Relaxed structures: amorphous SiO2/HfO2 with an oxide layer of 75% Be and 25% La

Each slab has the added oxide between SiO2 below and HfO2 above. Learned potentials melted, quenched and relaxed it. DFT then relaxed only its middle, for up to 12 steps.

A slab (Be6Hf24La2O105Si24), relaxed in r2SCAN:
161
Lattice="10.5 0 0 0 10.5 0 0 0 29" pbc="T T F"
O 2.996 5.014 5.498
O 5.246 6.572 5.838
O 5.366 3.873 5.899
Si 4.455 5.193 6.201
O 7.318 8.254 6.433
O 0.257 4.085 6.462
O 7.016 1.911 6.638
Si 1.819 4.564 6.565
O 10.146 8.079 6.787
Si 5.887 7.631 6.923
O 3.101 0.407 7.019
O 2.465 3.141 7.087
Si 5.922 2.995 7.159
O 1.563 6.036 7.229
O 4.772 8.794 7.176
Si 8.675 8.676 7.271
O 8.685 10.321 7.32
O 2.119 8.527 7.605
Si 8.118 1.306 7.671
Si 0.922 7.451 7.668
Si 3.167 1.871 7.767
O 9.255 2.443 7.782
Si 3.418 9.474 7.752
O 4.739 2.2 7.915
Si 10.026 3.853 7.916
O 4.248 5.209 7.859
O 6.521 4.073 8.25
O 9.201 5.213 8.316
O 6.17 6.789 8.297
O 8.483 7.932 8.697
Si 5.619 5.339 8.769
O 7.323 1.287 9.086
O 0.644 3.569 9.07
O 2.486 1.594 9.222
Si 9.276 6.598 9.215
O 0.328 7.123 9.161
O 3.622 9.763 9.355
Si 3.119 0.507 10.24
O 5.316 5.418 10.333
Be 0.146 2.858 10.38
Si 7.859 1.829 10.52
O 9.444 1.889 10.628
O 7.312 3.365 10.799
O 8.939 6.34 10.757
O 4.435 0.972 11.072
O 1.938 0.173 11.251
O 7.044 0.87 11.614
O 3.088 4.646 11.701
Si 4.567 5.19 11.774
O 0.603 3.21 12.011
Be 5.611 7.832 11.952
Si 5.555 0.439 12.084
O 7.137 7.707 12.143
Si 8.387 6.701 12.205
Si 7.215 3.955 12.294
Be 2.265 3.557 12.374
O 4.629 6.734 12.415
O 0.003 9.521 12.433
O 5.489 9.339 12.453
O 5.628 4.187 12.571
Si 1.581 9.904 12.613
O 7.895 5.321 12.805
O 2.561 8.636 12.843
O 8.286 2.965 13.099
Si 9.989 3.042 13.236
O 9.438 7.321 13.31
O 3.015 2.701 13.376
O 5.297 1.148 13.545
Be 6.838 8.676 13.475
Si 9.64 8.957 13.663
O 8.134 9.555 13.71
O 1.732 0.328 13.905
Hf 3.656 7.757 14.194
O 10.042 1.803 14.31
Si 4.129 2.092 14.298
O 10.384 4.279 14.271
O 5.974 7.926 14.615
O 2.418 6.426 14.682
La 7.586 1.066 15.016
O 5.199 3.141 15.034
O 0.035 8.973 15.026
La 0.365 6.5 15.391
O 3.561 1.201 15.542
O 5.141 5.756 15.644
O 3.082 9.016 15.738
Hf 1.62 10.494 15.821
Hf 10.439 3.065 15.975
Si 6.149 7.043 16.015
Si 4.668 4.287 16.112
O 7.822 9.806 16.324
O 3.137 3.893 16.392
O 7.604 6.475 16.431
O 1.414 1.981 16.615
O 8.723 2.357 16.565
O 10.222 4.793 16.976
O 5.352 7.856 17.148
O 0.026 0.019 17.403
Hf 3.58 2.083 17.431
O 5.286 3.711 17.524
O 5.107 0.529 17.649
O 9.812 7.54 17.804
Hf 3.946 9.094 17.813
O 2.581 0.229 17.851
Hf 8.787 9.518 17.926
Be 8.242 2.382 18.039
Hf 8.628 5.652 18.067
O 2.235 8.235 18.327
O 7.857 3.821 18.467
O 7.918 0.962 18.567
O 1.789 5.666 18.933
Hf 0.943 0.658 19.067
O 2.426 2.456 19.066
O 7.112 6.181 19.305
Hf 0.78 7.394 19.256
O 7.327 9.004 19.29
Hf 6.125 0.414 19.357
Hf 5.96 4.297 19.37
O 10.399 2.346 19.556
O 5.283 2.291 19.739
Hf 1.346 3.984 19.669
O 9.894 5.715 19.722
O 4.646 9.435 19.681
O 10.375 9.398 19.699
O 4.554 5.532 19.764
Be 7.195 7.593 19.944
O 2.934 0.548 21.304
O 8.185 0.548 21.293
O 2.935 4.026 21.302
O 8.186 4.025 21.294
O 2.947 7.536 21.299
O 8.198 7.536 21.289
O 0.215 0.538 21.499
O 5.463 0.538 21.498
O 0.215 4.031 21.5
O 5.464 4.032 21.498
O 0.225 7.535 21.49
O 5.474 7.536 21.486
Hf 4.347 2.285 21.79
Hf 9.598 2.284 21.783
Hf 4.359 5.784 21.78
Hf 9.611 5.783 21.776
Hf 4.358 9.286 21.782
Hf 9.611 9.285 21.774
Hf 1.688 0.536 22.89
Hf 6.942 0.537 22.882
Hf 1.69 4.031 22.889
Hf 6.942 4.031 22.882
Hf 1.696 7.534 22.883
Hf 6.948 7.534 22.874
O 8.243 5.783 23.245
O 8.243 9.288 23.243
O 0.541 2.284 23.312
O 2.985 2.287 23.271
O 5.793 2.286 23.311
O 8.235 2.286 23.262
O 0.552 5.788 23.307
O 2.993 5.784 23.253
O 5.803 5.789 23.303
O 0.551 9.281 23.306
O 2.992 9.287 23.254
O 5.804 9.283 23.304

A slab (Be6Hf24La2O105Si24), relaxed in r2SCAN:
161
Lattice="10.5 0 0 0 10.5 0 0 0 28" pbc="T T F"
O 10.183 8.895 5.182
O 0.717 1.18 5.405
O 10.373 3.712 5.531
O 9.416 6.224 5.453
O 7.665 4.291 5.803
O 4.187 0.811 5.9
O 5.076 3.48 5.945
Si 9.2 7.764 5.948
Si 0.645 10.102 5.877
O 7.568 8.087 6.002
O 2.205 9.547 6.033
O 2.51 2.918 6.082
Si 9.216 4.729 6.107
Si 0.905 2.618 6.208
O 4.89 8.663 6.355
Si 3.995 2.358 6.474
O 5.842 6.102 6.512
Si 6.223 4.49 6.551
Si 3.746 9.859 6.574
Si 6.169 7.696 6.811
O 10.27 10.38 7.21
O 9.73 7.758 7.483
O 9.373 4.705 7.737
O 0.59 2.769 7.828
O 4.166 2.169 8.094
O 6.368 3.982 8.078
Si 9.988 9.17 8.224
O 3.679 10.112 8.194
O 6.127 0.39 8.376
O 6.428 7.874 8.434
Si 10.389 3.931 8.75
O 0.977 9.071 8.844
Si 4.596 0.791 8.856
O 8.571 9.499 8.901
O 8.381 1.387 9.32
O 1.108 4.849 9.301
Si 7.426 0.081 9.355
Si 6.409 4.468 9.597
O 7.346 5.776 9.743
Si 6.796 7.295 9.951
O 9.705 3.426 10.097
O 4.982 4.702 10.251
O 4.09 0.867 10.36
Si 1.098 8.614 10.405
Si 8.502 2.474 10.469
O 7.079 3.281 10.504
O 0.753 7.06 10.526
Si 1.457 5.614 10.689
O 5.382 7.238 10.74
O 2.98 6.048 10.874
O 7.921 7.998 10.916
O 2.509 9.157 10.927
O 6.793 10.401 10.874
Si 4.53 5.926 11.26
O 10.324 9.23 11.27
Si 3.273 10.478 11.466
O 0.945 4.713 11.92
O 8.487 1.997 11.994
Si 9.126 8.278 12.01
O 2.227 0.913 12.242
Be 6.985 2.851 12.195
Si 5.967 0.239 12.276
O 5.766 1.844 12.419
O 4.529 9.989 12.377
O 9.565 6.901 12.676
O 4.794 5.626 12.786
O 6.678 4 13.09
La 10.195 0.719 13.23
Be 8.588 5.841 13.229
O 8.926 9.265 13.292
Si 0.33 4.402 13.39
O 9.259 4.536 13.557
Be 6.135 5.469 13.644
Be 2.558 1.211 13.738
O 6.703 10.303 13.658
O 0.62 2.835 13.874
O 7.365 6.417 13.941
Hf 5.126 3.182 14.11
O 3.206 2.544 14.206
O 1.199 5.209 14.525
O 1.792 0.127 14.564
O 1.724 7.926 14.948
Si 6.957 0.624 15.037
O 8.403 1.425 15.005
O 5.502 4.828 15.111
O 5.81 1.731 15.248
Be 1.089 6.585 15.303
La 8.55 7.914 15.341
Hf 1.805 3.348 15.608
Si 1.697 9.38 15.624
Be 6.559 5.345 16.044
O 0.151 9.55 16.238
O 7.06 10.01 16.242
O 10.44 6.621 16.416
O 2.969 4.616 16.504
Hf 8.674 2.739 16.589
O 6.868 6.761 16.571
O 2.389 1.853 16.751
O 0.024 3.578 16.751
O 2.838 9.549 16.822
O 7.306 4.259 16.909
O 9.899 1.28 17.415
O 6.99 1.847 17.68
O 3.53 6.929 17.758
O 8.826 8.303 18.005
Hf 10.254 9.924 18.173
Hf 6.714 10.432 18.216
Hf 3.348 5.007 18.318
Hf 10.38 6.783 18.377
Hf 3.291 1.773 18.453
O 4.682 3.256 18.452
Hf 6.911 7.087 18.478
Hf 3.302 8.598 18.473
O 5.635 8.646 18.503
Hf 0.214 2.616 18.693
Hf 6.726 3.59 18.734
O 1.15 8.457 18.657
O 8.789 3.245 18.781
O 2.058 3.357 18.908
O 4.86 0.497 18.989
O 5.504 5.572 18.974
O 1.481 5.756 19.046
O 8.491 0.081 19.13
O 1.411 0.7 19.052
O 8.559 5.924 19.062
O 3.321 1.888 20.676
O 6.82 1.885 20.676
O 10.326 1.89 20.677
O 3.319 7.137 20.674
O 6.823 7.134 20.672
O 10.331 7.139 20.675
O 3.317 4.61 20.872
O 6.819 4.607 20.869
O 10.321 4.61 20.869
O 3.322 9.86 20.875
O 6.821 9.857 20.869
O 10.323 9.86 20.874
Hf 1.572 0.475 21.162
Hf 5.07 0.473 21.161
Hf 8.57 0.472 21.161
Hf 1.569 5.727 21.158
Hf 5.068 5.722 21.154
Hf 8.569 5.722 21.157
Hf 3.316 3.137 22.261
Hf 6.817 3.136 22.261
Hf 10.32 3.139 22.261
Hf 3.321 8.386 22.261
Hf 6.821 8.384 22.259
Hf 10.323 8.388 22.263
O 1.57 1.845 22.634
O 5.069 1.84 22.634
O 8.566 1.841 22.632
O 1.57 7.093 22.635
O 5.072 7.089 22.628
O 8.571 7.091 22.628
O 1.566 4.287 22.688
O 5.069 4.282 22.682
O 8.569 4.283 22.683
O 1.573 9.536 22.691
O 5.072 9.53 22.686
O 8.569 9.532 22.687

A slab (Be6Hf24La2O105Si24), relaxed in r2SCAN:
161
Lattice="10.5 0 0 0 10.5 0 0 0 28" pbc="T T F"
O 1.71 0.561 5.165
O 2.025 3.406 5.292
O 9.518 6.581 5.545
O 8.828 3.955 5.604
O 2.77 6.049 5.555
O 10.242 9.147 5.639
O 4.935 7.755 5.668
O 2.35 8.626 5.673
Si 1.447 2 5.886
O 10.325 1.927 6.009
Si 1.227 9.735 6.008
O 7.623 1.511 6.113
Si 3.375 7.465 6.123
O 7.717 8.217 6.219
Si 2.111 4.739 6.269
Si 9.323 7.994 6.327
Si 8.882 2.516 6.38
Si 9.522 5.212 6.387
Si 6.15 8.318 6.639
O 5.924 9.937 6.732
O 0.576 4.932 6.767
Si 6.875 0.625 7.28
O 2.175 1.933 7.343
O 3.033 4.495 7.564
O 1.116 10.161 7.598
O 3.365 7.484 7.748
O 8.635 5.38 7.755
O 9.944 7.774 7.833
O 8.842 2.826 7.978
O 5.944 7.46 8.019
O 8.086 10.448 8.125
O 5.98 1.523 8.272
Si 1.67 0.915 8.495
Si 8.258 4.146 8.73
Si 4.543 7.228 8.838
O 6.67 3.954 8.953
O 0.146 1.272 9.055
Si 3.336 4.474 9.156
Si 9.271 0.402 9.255
Si 5.769 2.681 9.382
O 4.256 3.156 9.376
Si 10.002 7.931 9.423
O 4.283 5.782 9.477
O 2.572 0.606 9.767
O 9.722 9.456 9.882
O 0.895 7.37 10.044
O 4.577 8.358 10.016
O 2.045 4.374 10.096
O 8.944 4.395 10.14
O 8.83 7.11 10.235
O 8.558 1.197 10.459
O 6.684 9.952 10.723
O 6.176 2.096 10.845
Si 8.864 5.689 11.082
Si 5.233 9.316 11.119
Si 7.212 0.945 11.312
Be 1.881 3.542 11.337
Si 2.913 0.838 11.353
O 4.325 0.067 11.523
O 2.973 2.424 11.625
Si 0.934 6.934 11.625
O 10.343 5.658 11.82
O 7.641 5.849 12.084
O 2.383 6.592 12.214
O 2.018 0.175 12.528
O 0.196 8.083 12.491
O 5.559 8.533 12.499
La 8.376 8.701 12.654
O 1.278 3.507 12.815
O 7.535 0.637 12.865
O 8.653 3.483 12.862
Be 7.469 4.589 13.079
Be 2.747 2.947 13.196
O 6.118 3.639 13.375
Hf 10.199 4.274 13.793
O 3.492 4.436 13.81
O 3.833 2.067 14.053
Be 0.375 7.704 14.117
Si 5.398 8.331 14.122
Si 4.743 3.446 14.228
Hf 2.712 6.327 14.16
Hf 2.718 10.166 14.325
O 0.71 6.036 14.374
O 4.548 7.025 14.375
O 8.187 5.177 14.507
O 1.92 8.338 14.489
O 6.926 8.143 14.56
O 9.425 8.065 14.588
La 7.632 2.322 14.793
O 4.689 9.62 14.884
O 9.859 3.035 15.3
Hf 8.188 6.763 15.563
O 1.695 0.485 15.698
O 5.311 3.666 15.726
O 6.408 1.067 16.642
O 3.397 6.221 16.796
O 9.675 6.325 16.761
Be 9.787 3.166 16.852
O 6.737 6.078 16.971
O 9.787 9.941 17.067
Hf 4.731 4.715 17.34
O 7.112 9.038 17.259
O 3.215 9.311 17.27
Hf 5.165 9.974 17.254
O 8.324 3.175 17.41
Hf 1.289 10.082 17.42
O 0.495 3.233 17.73
O 3.42 3.366 17.892
Si 8.52 9.605 17.971
Be 7.659 4.475 18.071
O 1.208 8.166 18.267
Hf 6.79 1.899 18.422
O 6.23 3.806 18.404
Hf 3.202 7.383 18.386
Hf 10.3 6.699 18.537
O 5.064 8.369 18.523
Hf 6.757 7.263 18.588
O 8.714 8.215 18.819
O 8.213 0.411 18.913
O 5.178 0.634 18.87
O 1.572 0.863 18.883
Hf 1.887 2.936 18.921
O 8.34 5.621 19.007
O 1.494 5.651 19.038
O 4.885 5.979 19.01
O 10.193 7.083 20.647
O 3.194 1.833 20.657
O 6.694 1.84 20.662
O 10.188 1.837 20.651
O 3.203 7.081 20.652
O 6.709 7.088 20.656
O 10.198 4.554 20.849
O 3.201 9.806 20.844
O 10.196 9.809 20.841
O 3.199 4.554 20.853
O 6.698 4.561 20.859
O 6.699 9.81 20.851
Hf 1.447 0.421 21.13
Hf 4.949 0.424 21.142
Hf 8.447 0.428 21.136
Hf 1.448 5.667 21.134
Hf 4.949 5.672 21.141
Hf 8.451 5.676 21.138
Hf 3.195 3.083 22.244
Hf 6.696 3.09 22.249
Hf 10.194 3.084 22.24
Hf 3.2 8.335 22.235
Hf 6.704 8.338 22.241
Hf 10.199 8.337 22.231
O 1.439 1.787 22.605
O 4.942 1.79 22.618
O 8.447 1.795 22.614
O 1.448 7.04 22.6
O 4.954 7.041 22.611
O 8.459 7.044 22.613
O 1.446 4.231 22.668
O 4.943 4.233 22.673
O 8.448 4.238 22.669
O 1.45 9.481 22.655
O 4.949 9.481 22.665
O 8.452 9.488 22.662

A slab (Be6Hf24La2O105Si24), relaxed in r2SCAN:
161
Lattice="10.5 0 0 0 10.5 0 0 0 28" pbc="T T F"
O 8.546 9.016 5.111
O 9.991 1.163 5.308
O 8.214 6.169 5.341
O 1.482 3.083 5.737
O 9.409 3.753 5.754
O 6.736 4.058 5.937
Si 7.879 7.685 5.875
Si 9.007 10.452 5.863
O 2.165 5.665 6.02
O 6.249 7.796 6.03
O 7.59 0.715 6.08
Si 10.462 2.546 6.097
Si 8.198 4.75 6.184
O 3.49 7.952 6.324
O 4.088 3.887 6.357
Si 2.477 4.132 6.505
O 5.176 10.099 6.546
Si 4.969 8.501 6.768
Si 2.273 7.023 6.918
Si 5.566 3.624 6.985
O 0.841 7.789 6.967
Si 6.334 0.602 7.098
O 9.816 9.944 7.188
O 5.664 2.043 7.298
O 8.616 7.689 7.312
O 10.492 2.224 7.68
Si 10.016 8.405 7.689
O 8.33 4.993 7.801
O 2.137 4.033 8.089
O 5.89 4.426 8.384
O 2.608 6.528 8.443
O 4.992 8.235 8.357
O 6.987 0.029 8.463
Si 10.411 1.418 9.098
Si 7.31 4.896 9.065
O 1.128 0.38 9.3
Si 2.439 5.144 9.297
O 0.01 8.501 9.254
O 2.668 8.818 9.457
Si 4.243 8.826 9.648
O 9.104 0.617 9.672
O 7.085 6.298 9.796
O 7.753 8.706 9.89
Si 7.735 10.32 9.858
Si 1.21 9.387 9.973
O 10.472 2.665 10.06
O 7.863 3.942 10.254
O 3.739 5.314 10.28
O 4.596 10.281 10.269
O 1.289 4.846 10.411
O 5.065 7.703 10.617
Si 6.855 7.622 10.651
O 6.944 0.198 11.224
Si 0.623 3.573 11.17
Si 4.187 6.37 11.439
O 1.258 9.385 11.572
Si 5.36 0.225 11.662
Si 8.296 3.974 11.824
O 5.163 1.763 12.137
O 1.57 2.636 12.065
O 9.883 4.023 12.089
O 3.063 7.276 12.115
O 7.048 7.752 12.208
O 5.295 5.729 12.337
O 7.6 2.743 12.575
O 7.909 5.368 12.587
Be 6.552 6.411 12.832
O 4.851 9.633 12.782
Hf 2.752 9.104 12.962
O 2.745 0.651 13.276
Si 6.213 2.332 13.297
Si 1.489 1.648 13.356
O 0.165 0.834 13.848
O 5.54 3.522 14.144
Si 8.434 5.806 14.139
O 9.789 6.588 14.205
O 6.32 1.038 14.3
O 6.936 6.52 14.399
O 1.777 2.522 14.686
O 2.506 8.709 14.837
La 6.428 9.353 14.85
O 8.316 4.554 15.135
O 1.498 5.246 15.174
Be 0.218 6.096 15.344
La 3.996 1.777 15.442
O 4.225 5.859 15.412
Hf 5.885 5.03 15.642
O 8.709 2.067 15.72
Be 1.581 3.765 15.715
Be 2.731 5.993 15.713
Hf 10.487 1.103 15.836
Be 9.18 3.599 16.054
O 4.65 9.965 16.253
O 9.675 9.959 16.501
O 0.247 3.25 16.57
O 2.888 3.467 16.615
O 5.825 3.236 16.736
O 1.893 0.365 16.755
O 10.134 6.271 16.781
O 6.651 6.623 16.944
O 2.32 6.969 16.889
Hf 2.785 8.933 16.929
O 7.106 10.49 17.003
Hf 7.448 2.228 17.317
O 8.543 3.899 17.56
Be 2.41 1.117 17.993
O 3.972 1.361 18.099
Hf 8.508 6.219 18.169
O 9.353 1.451 18.328
O 4.421 5.243 18.258
Hf 0.895 6.754 18.334
O 4.352 8.555 18.284
Hf 8.759 9.88 18.28
Hf 5.455 10.316 18.278
Hf 3.44 3.588 18.459
O 9.486 8.015 18.486
Hf 10.325 3.313 18.641
Hf 5.439 6.818 18.566
O 1.655 8.598 18.729
O 1.601 2.062 18.861
O 1.81 4.851 18.859
O 6.901 8.756 18.906
O 6.63 1.419 18.966
O 9.943 5.259 19.145
O 6.914 5.41 19.058
O 3.145 3.358 20.543
O 3.147 6.857 20.542
O 8.398 6.856 20.549
O 3.146 10.354 20.542
O 8.395 3.36 20.55
O 8.398 10.357 20.55
O 0.617 3.361 20.739
O 5.87 3.363 20.742
O 0.62 6.861 20.74
O 5.871 6.863 20.743
O 0.619 10.362 20.741
O 5.871 10.364 20.741
Hf 1.733 1.612 21.026
Hf 6.985 1.612 21.033
Hf 1.734 5.111 21.027
Hf 6.985 5.112 21.035
Hf 1.735 8.611 21.027
Hf 6.986 8.612 21.034
Hf 4.398 3.361 22.128
Hf 9.65 3.361 22.133
Hf 4.398 6.861 22.128
Hf 9.65 6.86 22.133
Hf 4.398 10.36 22.127
Hf 9.65 10.361 22.134
O 3.103 1.609 22.497
O 8.355 1.613 22.506
O 3.105 5.112 22.498
O 8.355 5.113 22.509
O 3.105 8.609 22.5
O 8.357 8.608 22.507
O 0.296 1.612 22.554
O 5.544 1.611 22.555
O 0.298 5.11 22.553
O 5.545 5.111 22.555
O 0.297 8.612 22.553
O 5.545 8.613 22.555

A slab (Be6Hf24La2O105Si24), relaxed in r2SCAN:
161
Lattice="10.5 0 0 0 10.5 0 0 0 28" pbc="T T F"
O 1.194 2.421 5.135
O 9.444 0.815 5.494
O 1.853 4.984 5.517
O 3.773 2.955 5.56
O 1.628 7.661 5.612
O 3.962 6.274 5.838
O 5.391 8.342 5.768
O 7.312 9.922 5.793
O 5.031 0.62 5.909
Si 2.246 3.444 5.852
O 1.341 10.381 5.913
Si 0.433 1.247 5.956
O 9.752 8.802 6.083
Si 2.404 6.354 6.207
O 6.418 5.698 6.339
Si 8.786 10.09 6.346
Si 0.856 8.887 6.351
Si 5.823 9.786 6.382
Si 4.861 2.137 6.467
O 6.269 3.005 6.479
Si 5.295 6.881 6.482
Si 6.443 4.4 7.332
O 0.125 1.775 7.46
O 2.088 3.343 7.451
O 2.34 6.485 7.836
O 1.108 8.76 7.948
O 4.353 1.982 8.018
O 5.719 9.681 8.011
O 8.699 10.322 7.961
O 5.27 7.155 8.084
O 5.158 4.375 8.327
Si 0.986 2.712 8.44
O 7.704 4.504 8.363
Si 1.553 7.498 8.85
Si 5.941 8.342 8.94
O 0.121 3.906 9.087
O 7.572 8.248 9.135
Si 4.917 2.989 9.221
Si 8.515 9.567 9.363
O 0.347 6.534 9.484
O 1.558 1.799 9.602
Si 7.318 4.402 9.939
O 6.407 2.992 9.982
Si 10.346 5.085 10.145
O 2.41 8.185 10.068
O 9.876 9.111 10.177
O 7.792 0.151 10.31
O 3.846 2.778 10.431
O 5.316 8.424 10.394
O 8.762 4.804 10.582
O 6.27 5.52 10.56
O 3.05 0.259 10.897
Si 2.56 1.827 10.864
Si 2.65 9.254 11.271
O 0.603 4.973 11.569
Si 10.138 9.016 11.783
Si 7.727 0.248 11.926
Si 5.441 8.573 12.007
Si 5.807 5.576 12.108
O 1.822 2.268 12.208
O 1.245 9.261 12.184
O 4.196 5.297 12.331
O 3.841 8.794 12.291
O 6.456 9.78 12.331
O 9.906 7.563 12.433
O 7.5 1.706 12.47
Be 0.274 6.157 12.527
O 9.147 10.079 12.478
O 5.977 7.142 12.645
O 6.758 4.525 12.892
O 1.861 6.676 13.116
Si 3.14 5.719 13.519
O 9.688 5.428 13.605
La 0.489 3.362 13.741
Be 1.595 8.153 13.8
Be 8.114 4.792 13.873
La 6.231 2.474 14.154
O 2.513 4.452 14.326
O 5.332 9.046 14.539
Be 3.965 9.742 14.523
Hf 9.232 7.221 14.604
O 2.757 8.807 14.579
O 4.123 6.26 14.728
O 7.368 5.866 14.815
O 7.688 8.465 14.764
O 3.782 0.739 14.902
O 8.424 3.642 14.935
O 0.451 8.128 14.921
O 7.386 0.696 14.96
Be 6.736 9.729 15.023
Hf 5.956 7.246 15.314
O 1.264 2.756 16.299
O 4.103 3.136 16.306
O 9.655 6.125 16.281
Hf 2.803 1.412 16.436
Hf 2.099 8.375 16.438
Hf 3.434 5.078 16.474
O 1.371 10.293 16.604
O 6.786 2.856 16.704
Hf 7.932 4.822 16.675
O 6.327 9.876 16.661
O 1.896 6.352 16.77
Hf 7.691 0.939 16.922
O 7.37 7.015 16.88
O 5.046 6.255 16.964
O 3.791 8.841 17.324
O 8.745 9.546 17.339
O 9.484 1.399 17.703
Si 7.983 8.148 17.84
O 4.082 1.167 17.992
O 9.365 4.356 17.953
Hf 0.305 2.933 18.124
Hf 5.272 2.942 18.124
Hf 0.172 6.227 18.065
Hf 5.154 9.898 18.221
Hf 0.106 10.121 18.18
O 4.073 4.581 18.399
O 1.101 8.262 18.357
O 6.592 4.686 18.528
Be 5.276 5.656 18.484
O 6.569 1.12 18.645
O 9.181 7.494 18.637
O 1.354 1.203 18.697
O 1.326 4.611 18.668
O 6.662 8.452 18.745
O 0.16 2.879 20.296
O 5.41 2.878 20.298
O 0.159 6.381 20.295
O 5.409 6.381 20.297
O 0.159 9.882 20.295
O 5.409 9.879 20.295
O 2.688 2.872 20.492
O 7.937 2.874 20.493
O 2.687 6.371 20.492
O 7.938 6.372 20.494
O 2.687 9.872 20.492
O 7.937 9.872 20.491
Hf 1.574 1.122 20.781
Hf 6.824 1.122 20.78
Hf 1.575 4.622 20.78
Hf 6.825 4.624 20.782
Hf 1.575 8.123 20.778
Hf 6.825 8.122 20.78
Hf 4.16 2.871 21.882
Hf 9.411 2.873 21.882
Hf 4.16 6.372 21.881
Hf 9.411 6.372 21.88
Hf 4.161 9.871 21.88
Hf 9.411 9.872 21.881
O 0.206 1.127 22.254
O 3.015 1.121 22.306
O 5.456 1.124 22.253
O 8.265 1.122 22.305
O 0.206 4.628 22.251
O 3.014 4.621 22.307
O 5.455 4.626 22.253
O 8.265 4.622 22.309
O 0.206 8.127 22.251
O 3.015 8.121 22.304
O 5.456 8.127 22.253
O 8.266 8.122 22.306

A slab (Be6Hf24La2O105Si24), relaxed in r2SCAN:
161
Lattice="10.5 0 0 0 10.5 0 0 0 28" pbc="T T F"
O 4.05 3.231 5.224
O 6.595 4.036 5.296
O 1.349 4.02 5.476
O 7.47 6.649 5.487
O 6.12 1.372 5.633
O 5.039 7.69 5.642
O 3.249 5.728 5.707
Si 5.555 2.891 5.809
O 6.96 9.418 5.844
O 9.084 4.483 5.895
Si 2.902 4.169 5.956
Si 7.578 5.099 6.061
Si 6.583 7.89 6.123
O 8.576 0.774 6.315
Si 0.034 3.964 6.461
Si 3.808 7.034 6.471
Si 7.029 0.372 6.57
O 2.605 8.134 6.581
O 0.008 2.388 6.849
O 0.534 10.145 6.813
Si 9.966 0.881 7.125
O 5.448 2.96 7.415
O 2.979 3.756 7.548
Si 1.488 8.949 7.466
O 6.995 5.216 7.596
O 0.316 5.029 7.652
O 6.71 7.757 7.748
O 4.504 6.445 7.845
O 0.514 7.755 8.022
O 6.599 0.377 8.194
Si 6.077 6.374 8.315
Si 4.164 3.02 8.372
O 2.411 9.719 8.552
O 9.461 0.794 8.655
Si 0.559 6.25 8.663
O 3.743 1.508 8.78
O 4.897 9.277 9.097
Si 6.293 9.998 9.501
O 4.636 3.913 9.606
O 9.65 6.215 9.561
O 1.345 1.451 9.663
O 1.752 6.106 9.733
Si 3.462 9.332 9.734
Si 10.293 1.234 9.971
O 6.04 6.267 9.964
O 7.259 8.918 10.134
Si 2.858 1.424 10.176
O 9.819 2.695 10.405
Be 5.178 4.986 10.466
O 3.34 7.922 10.524
O 5.943 0.641 10.617
O 3.195 10.487 10.849
Si 1.98 7.177 10.924
Be 6.764 7.674 10.905
Si 9.094 5.907 11.044
O 0.862 8.353 11.052
O 10.106 0.147 11.177
O 8.224 4.526 11.187
O 3.045 2.547 11.352
Si 8.9 3.128 11.641
O 8.073 7.035 11.666
O 7.83 1.966 11.857
Si 6.452 1.199 12.015
O 4.637 4.738 11.978
O 10.331 5.791 12.033
Si 0.237 9.471 12.052
O 5.718 8.127 12.169
Si 4.135 3.211 12.346
O 2.259 6.507 12.38
O 5.381 2.251 12.572
O 9.757 3.221 13.003
Be 0.87 6.129 12.988
Be 8.393 7.788 12.981
O 6.615 0.035 13.125
O 9.691 8.651 13.054
O 1.193 9.935 13.292
La 4.395 6.663 13.407
Si 6.204 9.031 13.468
O 3.492 3.241 13.894
O 7.4 8.156 14.083
O 0.604 6.612 14.414
O 4.897 8.967 14.459
Hf 9.211 3.699 14.816
Hf 0.471 8.68 14.752
O 5.537 4.702 14.947
O 8.248 5.358 14.873
O 7.827 2.328 15.13
O 3.082 5.441 15.132
Si 4.056 4.134 15.159
O 2.417 8.498 15.214
Be 3.731 9.307 15.342
O 0.688 3.843 15.632
La 1.814 1.752 16.047
Hf 1.358 5.778 16.121
O 0.615 10.157 16.334
Hf 6.991 5.423 16.418
O 3.708 3.283 16.52
O 0.258 7.544 16.636
O 3.526 10.202 16.677
O 5.408 6.534 16.829
O 8.817 3.711 16.949
O 8.439 0.21 16.983
Hf 7.568 2.004 17.047
O 2.677 6.938 17.348
O 7.96 7.076 17.3
Hf 1.935 8.798 17.375
O 6.357 3.895 17.619
O 5.784 1.443 17.81
O 0.551 1.873 17.942
O 0.573 5.331 17.996
Be 7.33 8.349 17.999
Hf 9.849 0.114 18.31
O 5.866 8.78 18.273
Hf 4.622 3.324 18.405
Hf 4.398 7.008 18.372
Hf 9.704 7.052 18.4
Hf 4.689 10.436 18.428
Hf 10.03 3.666 18.492
O 0.527 8.915 18.744
O 3.48 1.689 18.911
O 8.672 1.885 18.925
O 3.804 5.129 18.912
O 3.343 8.836 18.924
O 8.528 8.814 18.919
O 8.767 5.281 19.024
O 4.629 0.024 20.573
O 9.878 0.025 20.566
O 4.626 3.52 20.574
O 9.876 3.522 20.568
O 4.624 7.019 20.567
O 9.874 7.02 20.562
O 2.099 0.023 20.767
O 7.346 0.02 20.763
O 2.096 3.521 20.767
O 7.345 3.519 20.766
O 2.093 7.021 20.756
O 7.344 7.02 20.756
Hf 8.46 5.271 21.045
Hf 3.21 8.77 21.049
Hf 8.46 8.77 21.043
Hf 3.213 1.773 21.058
Hf 8.462 1.77 21.051
Hf 3.21 5.273 21.051
Hf 0.621 7.02 22.148
Hf 0.624 0.02 22.154
Hf 5.875 0.018 22.158
Hf 0.621 3.521 22.156
Hf 5.874 3.519 22.159
Hf 5.873 7.018 22.151
O 4.576 1.773 22.537
O 9.825 1.773 22.528
O 4.574 5.274 22.529
O 9.823 5.276 22.524
O 4.576 8.769 22.523
O 9.825 8.772 22.519
O 1.767 1.771 22.581
O 7.019 1.767 22.577
O 1.766 5.274 22.575
O 7.018 5.271 22.573
O 1.768 8.768 22.573
O 7.019 8.766 22.573
